Relaxed structures: P63/mmc Cd(10-10) on R-3m B13C2(01-12)

5 cells of Cd(10-10) on 3 of B13C2(01-12), with [0001] along [2-1-10]; the film is strained by +4.2% and +1.7% in the plane and −3.1% along its normal. The learned potential PET-MAD placed the film on the substrate, for up to three pairs of terminations. DFT then relaxed up to 6 Å on each side of the interface, with the rest of the substrate held and the rest of the film rigid, and the same atoms of each slab alone.

The interface (117 B, 18 C and 50 Cd atoms), relaxed in r2SCAN+rVV10:
185
Lattice="0 5.6441 0 -15.5384 0 0 0 0 35.84" pbc="T T F"
B -14.57 2.826 6.687
B -9.39 2.826 6.687
B -4.211 2.826 6.687
B -13.183 2.015 6.934
B -8.004 2.015 6.934
B -2.824 2.015 6.934
B -13.182 3.634 6.938
B -8.003 3.634 6.938
B -2.824 3.634 6.938
C -15.349 0.003 7.333
C -10.17 0.003 7.333
C -4.99 0.003 7.333
B -14.658 1.346 7.551
B -9.478 1.346 7.551
B -4.299 1.346 7.551
B -14.656 4.301 7.552
B -9.477 4.301 7.552
B -4.297 4.301 7.552
B -11.442 0.003 7.929
B -6.262 0.003 7.929
B -1.083 0.003 7.929
B -12.104 2.823 8.015
B -6.924 2.823 8.015
B -1.745 2.823 8.015
B -10.435 2.825 8.064
B -5.255 2.825 8.064
B -0.076 2.825 8.064
B -13.113 1.351 8.536
B -7.934 1.351 8.536
B -2.754 1.351 8.536
B -13.117 4.295 8.541
B -7.937 4.295 8.541
B -2.758 4.295 8.541
C -12.438 0.002 8.971
C -7.258 0.002 8.971
C -2.079 0.002 8.971
B -14.642 1.927 9.297
B -9.463 1.927 9.297
B -4.283 1.927 9.297
B -14.641 3.718 9.299
B -9.461 3.718 9.299
B -4.282 3.718 9.299
B -13.078 2.821 9.52
B -7.899 2.821 9.52
B -2.719 2.821 9.52
B -11.639 0.002 10.354
B -6.46 0.002 10.354
B -1.28 0.002 10.354
B -15.274 0.914 10.557
B -10.095 0.914 10.557
B -4.915 0.914 10.557
B -15.276 4.732 10.557
B -10.096 4.732 10.557
B -4.917 4.732 10.557
C -12.318 2.822 10.924
C -7.138 2.822 10.924
C -1.959 2.822 10.924
B -11.606 1.454 11.364
B -6.426 1.454 11.364
B -1.247 1.454 11.364
B -11.606 4.19 11.364
B -6.426 4.19 11.364
B -1.247 4.19 11.364
B -14.311 0 11.768
B -9.132 0 11.768
B -3.953 0 11.768
B -13.434 2.822 11.828
B -8.255 2.822 11.828
B -3.075 2.822 11.828
B -12.557 0 11.887
B -7.377 0 11.887
B -2.198 0 11.887
B -15.262 1.454 12.291
B -10.083 1.454 12.291
B -4.903 1.454 12.291
B -15.262 4.19 12.291
B -10.083 4.19 12.291
B -4.903 4.19 12.291
C -14.546 2.82 12.735
C -9.364 2.822 12.741
C -4.187 2.822 12.737
B -11.591 0.904 13.1
B -6.413 0.906 13.097
B -1.235 0.903 13.094
B -11.591 4.735 13.101
B -6.412 4.743 13.094
B -1.233 4.737 13.098
B -10.04 0.003 13.308
B -4.866 0.002 13.302
B -15.226 5.643 13.314
B -13.77 2.813 14.137
B -8.596 2.824 14.149
B -3.421 2.818 14.142
B -12.229 1.914 14.382
B -7.048 1.925 14.376
B -1.871 1.915 14.367
B -12.228 3.716 14.364
B -7.044 3.719 14.351
B -1.869 3.718 14.36
C -9.272 0.009 14.732
C -14.479 5.638 14.748
C -4.111 5.643 14.726
B -8.553 4.296 15.146
B -3.382 4.285 15.139
B -13.747 1.356 15.165
B -8.559 1.368 15.177
B -3.388 1.357 15.153
B -13.749 4.272 15.152
B -10.397 0.01 15.625
B -5.217 0.002 15.647
B -14.722 2.817 15.64
B -11.245 2.817 15.612
B -6.059 2.833 15.584
B -0.885 2.818 15.584
B -9.539 2.83 15.676
B -4.363 2.828 15.665
B -0.016 5.636 15.709
B -12.202 1.365 16.116
B -7.017 1.392 16.098
B -1.857 1.366 16.075
B -12.211 4.268 16.084
B -7.008 4.282 16.058
B -1.854 4.28 16.071
C -6.342 0.017 16.524
C -1.185 0.004 16.532
C -11.523 5.63 16.499
B -8.499 1.998 16.842
B -3.344 1.978 16.829
B -13.699 3.672 16.828
B -8.505 3.688 16.816
B -3.344 3.695 16.817
B -13.708 1.964 16.85
B -12.218 2.825 17.091
B -7.009 2.842 17.099
B -1.858 2.821 17.072
Cd -4.335 5.551 18.108
Cd -13.943 5.616 18.236
Cd -10.265 5.072 18.258
Cd -7.367 5.269 18.55
Cd -15.383 2.648 18.586
Cd -1.27 5.377 18.707
Cd -5.717 2.655 19.025
Cd -8.998 2.086 19.151
Cd -2.799 2.336 19.261
Cd -11.9 2.556 19.311
Cd -12.028 5.317 20.705
Cd -15.037 4.597 20.892
Cd -9.014 4.726 20.903
Cd -2.868 4.984 20.921
Cd -5.851 5.366 20.905
Cd -13.723 2 21.565
Cd -1.18 2.09 21.667
Cd -7.373 2.307 21.672
Cd -4.333 2.311 21.681
Cd -10.466 2.092 21.772
Cd -13.623 5.027 23.365
Cd -10.515 5.027 23.365
Cd -7.407 5.027 23.365
Cd -4.3 5.027 23.365
Cd -1.192 5.027 23.365
Cd -15.177 2.205 24.222
Cd -12.069 2.205 24.222
Cd -8.961 2.205 24.222
Cd -5.854 2.205 24.222
Cd -2.746 2.205 24.222
Cd -15.179 5.03 25.974
Cd -12.072 5.03 25.974
Cd -8.964 5.03 25.974
Cd -5.856 5.03 25.974
Cd -2.749 5.03 25.974
Cd -13.622 2.206 26.676
Cd -10.514 2.206 26.676
Cd -7.407 2.206 26.676
Cd -4.299 2.206 26.676
Cd -1.191 2.206 26.676
Cd -13.618 5.027 28.664
Cd -10.511 5.027 28.664
Cd -7.403 5.027 28.664
Cd -4.295 5.027 28.664
Cd -1.188 5.027 28.664
Cd -15.169 2.195 29.233
Cd -12.061 2.195 29.233
Cd -8.953 2.195 29.233
Cd -5.846 2.195 29.233
Cd -2.738 2.195 29.233

The slab of R-3m B13C2(01-12) alone (117 B and 18 C atoms), relaxed in r2SCAN+rVV10:
135
Lattice="0 5.6441 0 -15.5384 0 0 0 0 24" pbc="T T F"
B -14.57 2.826 6.861
B -9.39 2.826 6.861
B -4.211 2.826 6.861
B -13.183 2.015 7.108
B -8.004 2.015 7.108
B -2.824 2.015 7.108
B -13.182 3.634 7.112
B -8.003 3.634 7.112
B -2.824 3.634 7.112
C -15.349 0.003 7.507
C -10.17 0.003 7.507
C -4.99 0.003 7.507
B -14.658 1.346 7.726
B -9.478 1.346 7.726
B -4.299 1.346 7.726
B -14.656 4.301 7.726
B -9.477 4.301 7.726
B -4.297 4.301 7.726
B -11.442 0.003 8.103
B -6.262 0.003 8.103
B -1.083 0.003 8.103
B -12.104 2.823 8.189
B -10.435 2.825 8.238
B -6.924 2.823 8.189
B -5.255 2.825 8.238
B -1.745 2.823 8.189
B -0.076 2.825 8.238
B -13.113 1.351 8.71
B -7.934 1.351 8.71
B -2.754 1.351 8.71
B -13.117 4.295 8.715
B -7.937 4.295 8.715
B -2.758 4.295 8.715
C -12.438 0.002 9.145
C -7.258 0.002 9.145
C -2.079 0.002 9.145
B -14.642 1.927 9.472
B -9.463 1.927 9.472
B -4.283 1.927 9.472
B -14.641 3.718 9.473
B -9.461 3.718 9.473
B -4.282 3.718 9.473
B -13.078 2.821 9.694
B -7.899 2.821 9.694
B -2.719 2.821 9.694
B -11.639 0.002 10.528
B -6.46 0.002 10.528
B -1.28 0.002 10.528
B -15.274 0.914 10.732
B -10.095 0.914 10.732
B -4.915 0.914 10.732
B -15.276 4.732 10.731
B -10.096 4.732 10.731
B -4.917 4.732 10.731
C -12.318 2.822 11.098
C -7.138 2.822 11.098
C -1.959 2.822 11.098
B -11.606 1.454 11.538
B -6.426 1.454 11.538
B -1.247 1.454 11.538
B -11.606 4.19 11.538
B -6.426 4.19 11.538
B -1.247 4.19 11.538
B -14.311 0 11.942
B -9.132 0 11.942
B -3.953 0 11.942
B -13.434 2.822 12.002
B -8.255 2.822 12.002
B -3.075 2.822 12.002
B -12.557 0 12.061
B -7.377 0 12.061
B -2.198 0 12.061
B -15.262 1.454 12.465
B -10.083 1.454 12.465
B -4.903 1.454 12.465
B -15.262 4.19 12.465
B -10.083 4.19 12.465
B -4.903 4.19 12.465
C -14.542 2.822 12.917
C -9.363 2.822 12.917
C -4.183 2.822 12.917
B -11.595 0.916 13.279
B -6.415 0.916 13.279
B -1.236 0.916 13.279
B -11.594 4.728 13.279
B -6.415 4.728 13.279
B -1.235 4.728 13.279
B -15.226 0 13.473
B -10.046 0 13.473
B -4.867 0 13.473
B -13.791 2.822 14.328
B -8.612 2.822 14.328
B -3.433 2.822 14.328
B -12.225 1.913 14.547
B -7.046 1.913 14.547
B -1.866 1.913 14.547
B -12.225 3.732 14.547
B -7.046 3.732 14.547
B -1.866 3.732 14.547
C -14.466 0 14.876
C -9.286 0 14.876
C -4.106 0 14.876
B -13.783 1.348 15.35
B -8.603 1.348 15.35
B -3.424 1.348 15.35
B -13.783 4.296 15.349
B -8.603 4.296 15.349
B -3.424 4.296 15.349
B -14.757 2.822 15.829
B -11.252 2.822 15.789
B -9.578 2.822 15.829
B -6.072 2.822 15.789
B -4.398 2.822 15.829
B -0.892 2.822 15.789
B -4.997 -0.001 16.024
B -15.356 5.644 16.024
B -10.177 5.644 16.024
B -12.212 1.35 16.306
B -7.033 1.35 16.306
B -1.853 1.35 16.306
B -12.212 4.295 16.306
B -7.033 4.295 16.306
B -1.853 4.295 16.306
C -11.511 0 16.567
C -6.332 0 16.567
C -1.152 0 16.567
B -13.686 2.024 16.957
B -8.507 2.024 16.957
B -3.328 2.024 16.957
B -13.686 3.62 16.957
B -8.507 3.62 16.957
B -3.328 3.62 16.957
B -12.305 2.822 17.176
B -7.126 2.822 17.176
B -1.946 2.822 17.176

The strained slab of P63/mmc Cd(10-10) alone (50 Cd atoms), relaxed in r2SCAN+rVV10:
50
Lattice="0 5.6441 0 -15.5384 0 0 0 0 24" pbc="T T F"
Cd -13.643 0.803 6.64
Cd -10.54 0.786 6.633
Cd -7.439 0.787 6.637
Cd -4.33 0.783 6.638
Cd -1.217 0.779 6.638
Cd -15.213 3.39 6.973
Cd -12.093 3.408 6.966
Cd -8.992 3.399 6.96
Cd -5.887 3.392 6.97
Cd -2.779 3.383 6.975
Cd -15.198 5.544 9.076
Cd -8.987 5.547 9.08
Cd -5.879 5.549 9.079
Cd -2.771 5.542 9.078
Cd -12.092 5.56 9.082
Cd -13.649 2.583 9.674
Cd -10.539 2.584 9.673
Cd -7.433 2.58 9.673
Cd -4.326 2.577 9.677
Cd -1.218 2.572 9.68
Cd -13.646 5.108 11.493
Cd -10.539 5.108 11.493
Cd -7.431 5.108 11.493
Cd -4.323 5.108 11.493
Cd -1.216 5.108 11.493
Cd -15.2 2.286 12.35
Cd -12.093 2.286 12.35
Cd -8.985 2.286 12.35
Cd -5.877 2.286 12.35
Cd -2.77 2.286 12.35
Cd -15.203 5.112 14.103
Cd -12.095 5.112 14.103
Cd -8.988 5.112 14.103
Cd -5.88 5.112 14.103
Cd -2.772 5.112 14.103
Cd -13.645 2.287 14.804
Cd -10.538 2.287 14.804
Cd -7.43 2.287 14.804
Cd -4.322 2.287 14.804
Cd -1.215 2.287 14.804
Cd -13.642 5.108 16.792
Cd -10.534 5.108 16.792
Cd -7.427 5.108 16.792
Cd -4.319 5.108 16.792
Cd -1.211 5.108 16.792
Cd -15.192 2.276 17.361
Cd -12.085 2.276 17.361
Cd -8.977 2.276 17.361
Cd -5.869 2.276 17.361
Cd -2.761 2.276 17.361

The interface (117 B, 18 C and 50 Cd atoms), relaxed in r2SCAN+rVV10:
185
Lattice="0 5.6441 0 -15.5384 0 0 0 0 35.84" pbc="T T F"
C -13.063 2.819 6.574
C -7.883 2.819 6.574
C -2.704 2.819 6.574
B -12.565 1.447 6.968
B -7.386 1.447 6.968
B -2.207 1.447 6.968
B -12.576 4.191 6.976
B -7.396 4.191 6.976
B -2.217 4.191 6.976
B -14.403 2.843 7.136
B -9.223 2.843 7.136
B -4.044 2.843 7.136
B -13.51 0.002 7.379
B -8.33 0.002 7.379
B -3.151 0.002 7.379
B -15.203 0 7.459
B -10.023 0 7.459
B -4.844 0 7.459
B -10.997 1.42 7.827
B -5.817 1.42 7.827
B -0.638 1.42 7.827
B -10.994 4.221 7.828
B -5.815 4.221 7.828
B -0.635 4.221 7.828
C -15.481 2.822 8.123
C -10.301 2.822 8.123
C -5.122 2.822 8.123
B -12.521 0.883 8.627
B -7.342 0.883 8.627
B -2.162 0.883 8.627
B -12.523 4.762 8.628
B -7.343 4.762 8.628
B -2.163 4.762 8.628
B -11.024 0 8.872
B -5.844 0 8.872
B -0.665 0 8.872
B -14.703 2.822 9.575
B -9.523 2.822 9.575
B -4.344 2.822 9.575
B -13.172 1.928 9.831
B -7.992 1.928 9.831
B -2.813 1.928 9.831
B -13.171 3.717 9.832
B -7.991 3.717 9.832
B -2.812 3.717 9.832
C -15.359 5.643 10.228
C -10.179 5.643 10.228
C -5 5.643 10.228
B -14.668 1.381 10.634
B -9.489 1.381 10.634
B -4.309 1.381 10.634
B -14.667 4.261 10.633
B -9.488 4.261 10.633
B -4.308 4.261 10.633
B -12.207 2.822 11.029
B -7.028 2.822 11.029
B -1.848 2.822 11.029
B -11.33 0 11.089
B -6.15 0 11.089
B -0.971 0 11.089
B -10.453 2.822 11.148
B -5.273 2.822 11.148
B -0.094 2.822 11.148
B -13.158 1.368 11.552
B -7.979 1.368 11.552
B -2.799 1.368 11.552
B -13.158 4.276 11.552
B -7.979 4.276 11.552
B -2.799 4.276 11.552
C -12.447 0 11.993
C -7.267 0 11.993
C -2.088 0 11.993
B -14.659 1.929 12.351
B -9.48 1.929 12.351
B -4.3 1.929 12.351
B -14.659 3.715 12.351
B -9.48 3.715 12.351
B -4.3 3.715 12.351
B -13.097 2.822 12.583
B -7.917 2.822 12.583
B -2.738 2.822 12.583
B -11.678 0.015 13.401
B -6.486 0.002 13.402
B -1.308 5.633 13.411
B -15.304 0.91 13.63
B -10.134 0.924 13.603
B -4.933 0.914 13.62
B -15.295 4.72 13.611
B -10.13 4.741 13.603
B -4.941 4.728 13.617
C -12.364 2.842 14.01
C -7.183 2.822 14.015
C -2.002 2.801 14.019
B -1.281 1.424 14.45
B -11.647 1.464 14.405
B -6.449 1.451 14.414
B -11.646 4.217 14.407
B -6.462 4.2 14.413
B -1.268 4.175 14.414
B -9.138 0.017 14.834
B -12.612 0.025 14.919
B -7.427 0.008 14.915
B -13.502 2.809 14.883
B -8.33 2.827 14.879
B -3.152 2.818 14.878
B -14.312 5.634 14.861
B -3.953 5.633 14.86
B -2.237 5.616 14.929
B -4.939 1.443 15.346
B -10.137 1.468 15.31
B -15.271 4.17 15.314
B -10.136 4.219 15.318
B -4.96 4.197 15.336
B -15.299 1.42 15.373
C -14.596 2.789 15.838
C -9.469 2.842 15.791
C -4.26 2.831 15.831
B -11.625 0.931 16.134
B -6.438 0.909 16.136
B -6.448 4.745 16.136
B -1.204 4.704 16.133
B -11.619 4.791 16.129
B -1.248 0.836 16.191
B -10.134 0.025 16.268
B -15.289 5.607 16.32
B -4.954 5.639 16.321
B -8.563 2.838 17.037
B -3.309 2.854 17.041
B -13.658 2.839 17.082
B -12.187 2.02 17.346
B -7.142 1.976 17.3
B -1.807 3.577 17.252
B -12.24 3.721 17.29
B -7.165 3.702 17.315
B -1.921 1.92 17.354
Cd -3.122 5.372 17.873
Cd -8.587 0.064 18.034
Cd -14.296 4.892 18.282
Cd -5.739 5.618 18.609
Cd -11.357 5.634 18.677
Cd -10.425 2.81 18.906
Cd -0.664 2.785 19.229
Cd -13.54 1.808 19.356
Cd -3.635 2.174 19.393
Cd -6.543 2.795 19.451
Cd -0.657 5.47 20.611
Cd -3.684 5.029 20.897
Cd -9.919 4.836 20.997
Cd -13.067 4.903 21.003
Cd -6.992 5.301 21.029
Cd -8.543 2.23 21.61
Cd -11.573 2.182 21.708
Cd -14.701 2.442 21.817
Cd -2.154 2.366 21.833
Cd -5.266 2.346 21.863
Cd -14.64 5.218 23.444
Cd -11.532 5.218 23.444
Cd -8.425 5.218 23.444
Cd -5.317 5.218 23.444
Cd -2.209 5.218 23.444
Cd -13.086 2.395 24.3
Cd -9.979 2.395 24.3
Cd -6.871 2.395 24.3
Cd -3.763 2.395 24.3
Cd -0.656 2.395 24.3
Cd -13.089 5.221 26.053
Cd -9.981 5.221 26.053
Cd -6.873 5.221 26.053
Cd -3.766 5.221 26.053
Cd -0.658 5.221 26.053
Cd -14.639 2.397 26.755
Cd -11.531 2.397 26.755
Cd -8.424 2.397 26.755
Cd -5.316 2.397 26.755
Cd -2.208 2.397 26.755
Cd -14.636 5.217 28.742
Cd -11.528 5.217 28.742
Cd -8.42 5.217 28.742
Cd -5.313 5.217 28.742
Cd -2.205 5.217 28.742
Cd -13.078 2.385 29.312
Cd -9.97 2.385 29.312
Cd -6.863 2.385 29.312
Cd -3.755 2.385 29.312
Cd -0.647 2.385 29.312

The slab of R-3m B13C2(01-12) alone (117 B and 18 C atoms), relaxed in r2SCAN+rVV10:
135
Lattice="0 5.6441 0 -15.5384 0 0 0 0 24" pbc="T T F"
C -13.063 2.819 6.702
C -7.883 2.819 6.702
C -2.704 2.819 6.702
B -12.565 1.447 7.096
B -7.386 1.447 7.096
B -2.207 1.447 7.096
B -12.576 4.191 7.104
B -7.396 4.191 7.104
B -2.217 4.191 7.104
B -14.403 2.843 7.264
B -9.223 2.843 7.264
B -4.044 2.843 7.264
B -13.51 0.002 7.507
B -8.33 0.002 7.507
B -3.151 0.002 7.507
B -15.203 0 7.587
B -10.023 0 7.587
B -4.844 0 7.587
B -10.997 1.42 7.955
B -5.817 1.42 7.955
B -0.638 1.42 7.955
B -10.994 4.221 7.956
B -5.815 4.221 7.956
B -0.635 4.221 7.956
C -15.481 2.822 8.251
C -10.301 2.822 8.251
C -5.122 2.822 8.251
B -12.521 0.883 8.755
B -7.342 0.883 8.755
B -2.162 0.883 8.755
B -12.523 4.762 8.756
B -7.343 4.762 8.756
B -2.163 4.762 8.756
B -11.024 0 9
B -5.844 0 9
B -0.665 0 9
B -14.703 2.822 9.703
B -9.523 2.822 9.703
B -4.344 2.822 9.703
B -13.172 1.928 9.959
B -7.992 1.928 9.959
B -2.813 1.928 9.959
B -13.171 3.717 9.96
B -7.991 3.717 9.96
B -2.812 3.717 9.96
C -15.359 5.643 10.356
C -10.179 5.643 10.356
C -5 5.643 10.356
B -14.668 1.381 10.762
B -9.489 1.381 10.762
B -4.309 1.381 10.762
B -14.667 4.261 10.762
B -9.488 4.261 10.762
B -4.308 4.261 10.762
B -11.33 0 11.217
B -6.15 0 11.217
B -0.971 0 11.217
B -12.207 2.822 11.157
B -7.028 2.822 11.157
B -1.848 2.822 11.157
B -10.453 2.822 11.277
B -5.273 2.822 11.277
B -0.094 2.822 11.277
B -13.158 1.368 11.681
B -7.979 1.368 11.681
B -2.799 1.368 11.681
B -13.158 4.276 11.681
B -7.979 4.276 11.681
B -2.799 4.276 11.681
C -12.447 0 12.121
C -7.267 0 12.121
C -2.088 0 12.121
B -14.659 1.929 12.479
B -9.48 1.929 12.479
B -4.3 1.929 12.479
B -14.659 3.715 12.479
B -9.48 3.715 12.479
B -4.3 3.715 12.479
B -13.097 2.822 12.711
B -7.917 2.822 12.711
B -2.738 2.822 12.711
B -11.665 0.001 13.51
B -6.485 0.001 13.51
B -1.306 0.001 13.51
B -15.311 0.916 13.702
B -10.131 0.917 13.702
B -4.952 0.917 13.702
B -15.306 4.729 13.698
B -10.127 4.729 13.698
B -4.948 4.729 13.698
C -12.4 2.823 14.173
C -7.22 2.823 14.173
C -2.041 2.823 14.173
B -11.659 1.446 14.506
B -6.48 1.446 14.506
B -1.3 1.446 14.506
B -11.645 4.195 14.479
B -6.465 4.195 14.479
B -1.286 4.195 14.479
B -14.324 0.002 14.934
B -9.145 0.002 14.934
B -3.966 0.002 14.934
B -12.621 5.636 15.007
B -7.441 5.636 15.007
B -2.262 5.636 15.007
B -15.331 1.458 15.408
B -10.152 1.458 15.408
B -4.972 1.458 15.408
B -13.213 2.809 15.438
B -8.033 2.809 15.438
B -2.854 2.809 15.438
B -15.321 4.188 15.402
B -10.141 4.188 15.402
B -4.962 4.188 15.402
C -14.692 2.84 15.911
C -9.513 2.84 15.911
C -4.333 2.84 15.911
B -15.4 0.009 16.25
B -10.221 0.009 16.25
B -5.041 0.009 16.25
B -11.66 4.77 16.236
B -6.481 4.77 16.236
B -1.301 4.77 16.236
B -11.666 0.885 16.258
B -6.487 0.886 16.258
B -1.308 0.886 16.258
B -13.884 2.423 17.053
B -8.705 2.423 17.053
B -3.526 2.423 17.053
B -12.05 3.447 17.082
B -6.871 3.447 17.082
B -1.692 3.447 17.082
B -12.419 1.975 17.328
B -7.239 1.975 17.328
B -2.06 1.975 17.328

The interface (117 B, 18 C and 50 Cd atoms), relaxed in r2SCAN+rVV10:
185
Lattice="0 5.6441 0 -15.5384 0 0 0 0 35.84" pbc="T T F"
B -12.351 4.807 6.541
B -7.172 4.807 6.541
B -1.992 4.807 6.541
B -12.675 0.646 6.754
B -7.496 0.646 6.754
B -2.316 0.646 6.754
B -10.895 5.295 6.773
B -5.715 5.295 6.773
B -0.536 5.295 6.773
B -14.572 2.838 7.517
B -9.392 2.838 7.517
B -4.213 2.838 7.517
B -13.119 1.961 7.58
B -7.94 1.961 7.58
B -2.76 1.961 7.58
B -13.119 3.716 7.562
B -7.94 3.716 7.562
B -2.76 3.716 7.562
C -15.249 0.012 7.919
C -10.07 0.012 7.919
C -4.89 0.012 7.919
B -14.635 1.375 8.396
B -9.456 1.375 8.396
B -4.276 1.375 8.396
B -14.617 4.276 8.408
B -9.438 4.276 8.408
B -4.258 4.276 8.408
B -11.57 5.588 8.401
B -6.391 5.588 8.401
B -1.211 5.588 8.401
B -12.145 2.831 8.804
B -6.965 2.831 8.804
B -1.786 2.831 8.804
B -10.438 2.826 8.858
B -5.259 2.826 8.858
B -0.079 2.826 8.858
B -13.13 1.374 9.328
B -7.95 1.374 9.328
B -2.771 1.374 9.328
B -13.13 4.268 9.334
B -7.95 4.268 9.334
B -2.771 4.268 9.334
C -12.389 5.644 9.651
C -7.21 5.644 9.651
C -2.03 5.644 9.651
B -14.637 1.912 10.1
B -9.458 1.912 10.1
B -4.278 1.912 10.1
B -14.635 3.731 10.108
B -9.456 3.731 10.108
B -4.276 3.731 10.108
B -13.087 2.821 10.298
B -7.908 2.821 10.298
B -2.728 2.821 10.298
B -11.667 0 11.095
B -6.488 0 11.095
B -1.308 0 11.095
B -15.284 0.893 11.328
B -10.105 0.893 11.328
B -4.925 0.893 11.328
B -15.284 4.751 11.328
B -10.105 4.751 11.328
B -4.925 4.751 11.328
C -12.318 2.822 11.686
C -7.138 2.822 11.686
C -1.959 2.822 11.686
B -11.606 1.454 12.126
B -6.426 1.454 12.126
B -1.247 1.454 12.126
B -11.606 4.19 12.126
B -6.426 4.19 12.126
B -1.247 4.19 12.126
B -14.311 0 12.53
B -9.132 0 12.53
B -3.953 0 12.53
B -12.569 0 12.631
B -7.388 0.001 12.63
B -13.434 2.822 12.59
B -8.255 2.822 12.59
B -3.075 2.822 12.59
B -2.209 5.644 12.627
B -15.27 1.437 13.044
B -4.913 1.436 13.047
B -15.271 4.204 13.046
B -4.915 4.209 13.049
B -10.092 1.437 13.051
B -10.095 4.208 13.052
C -14.57 2.822 13.477
C -9.39 2.823 13.478
C -4.216 2.823 13.469
B -6.421 0.899 13.85
B -1.238 0.896 13.842
B -6.424 4.749 13.85
B -1.24 4.744 13.842
B -11.603 0.901 13.853
B -11.606 4.746 13.856
B -15.237 0 14.078
B -10.06 0.001 14.089
B -4.884 0 14.088
B -3.406 2.821 14.832
B -13.796 2.821 14.863
B -8.594 2.824 14.855
B -12.256 1.926 15.089
B -7.069 1.924 15.074
B -1.884 1.922 15.06
B -12.261 3.727 15.089
B -7.068 3.729 15.079
B -1.867 3.712 15.066
C -14.501 0.001 15.55
C -9.323 0.001 15.57
C -4.155 5.639 15.57
B -13.773 1.379 15.904
B -8.59 1.392 15.906
B -3.408 1.383 15.885
B -13.791 4.252 15.925
B -8.595 4.253 15.919
B -3.402 4.257 15.889
B -9.598 2.817 16.24
B -4.398 2.817 16.219
B -14.78 2.817 16.255
B -11.301 2.814 16.336
B -6.096 2.827 16.317
B -0.954 2.811 16.352
B -10.443 0.002 16.484
B -5.236 0.009 16.539
B -0.083 0.038 16.462
B -12.265 1.347 16.749
B -1.872 1.342 16.7
B -7.051 1.354 16.719
B -12.216 4.309 16.723
B -7.053 4.3 16.726
B -1.878 4.292 16.708
C -1.301 5.641 17.244
C -6.479 0.007 17.295
C -11.649 5.643 17.295
Cd -2.922 2.832 18.324
Cd -8.704 2.846 18.424
Cd -14.546 3.565 18.446
Cd -11.656 2.878 18.719
Cd -5.767 2.887 18.678
Cd -10.303 0.112 19.292
Cd -13.587 0.733 19.329
Cd -7.336 0.087 19.445
Cd -4.175 0.265 19.355
Cd -0.983 0.165 19.452
Cd -0.972 3.028 20.776
Cd -4.044 3.331 20.991
Cd -7.226 3.012 21.057
Cd -10.252 3.22 21.05
Cd -13.394 3.543 21.057
Cd -11.874 0.468 21.796
Cd -8.826 0.283 21.87
Cd -5.702 0.295 21.872
Cd -2.567 0.345 21.862
Cd -15.002 0.461 21.9
Cd -14.99 3.089 23.493
Cd -11.882 3.089 23.493
Cd -8.775 3.089 23.493
Cd -5.667 3.089 23.493
Cd -2.559 3.089 23.493
Cd -13.436 0.267 24.35
Cd -10.329 0.267 24.35
Cd -7.221 0.267 24.35
Cd -4.113 0.267 24.35
Cd -1.006 0.267 24.35
Cd -13.439 3.093 26.102
Cd -10.331 3.093 26.102
Cd -7.224 3.093 26.102
Cd -4.116 3.093 26.102
Cd -1.008 3.093 26.102
Cd -14.989 0.268 26.804
Cd -11.881 0.268 26.804
Cd -8.774 0.268 26.804
Cd -5.666 0.268 26.804
Cd -2.558 0.268 26.804
Cd -14.986 3.089 28.792
Cd -11.878 3.089 28.792
Cd -8.77 3.089 28.792
Cd -5.663 3.089 28.792
Cd -2.555 3.089 28.792
Cd -13.428 0.257 29.361
Cd -10.32 0.257 29.361
Cd -7.213 0.257 29.361
Cd -4.105 0.257 29.361
Cd -0.997 0.257 29.361
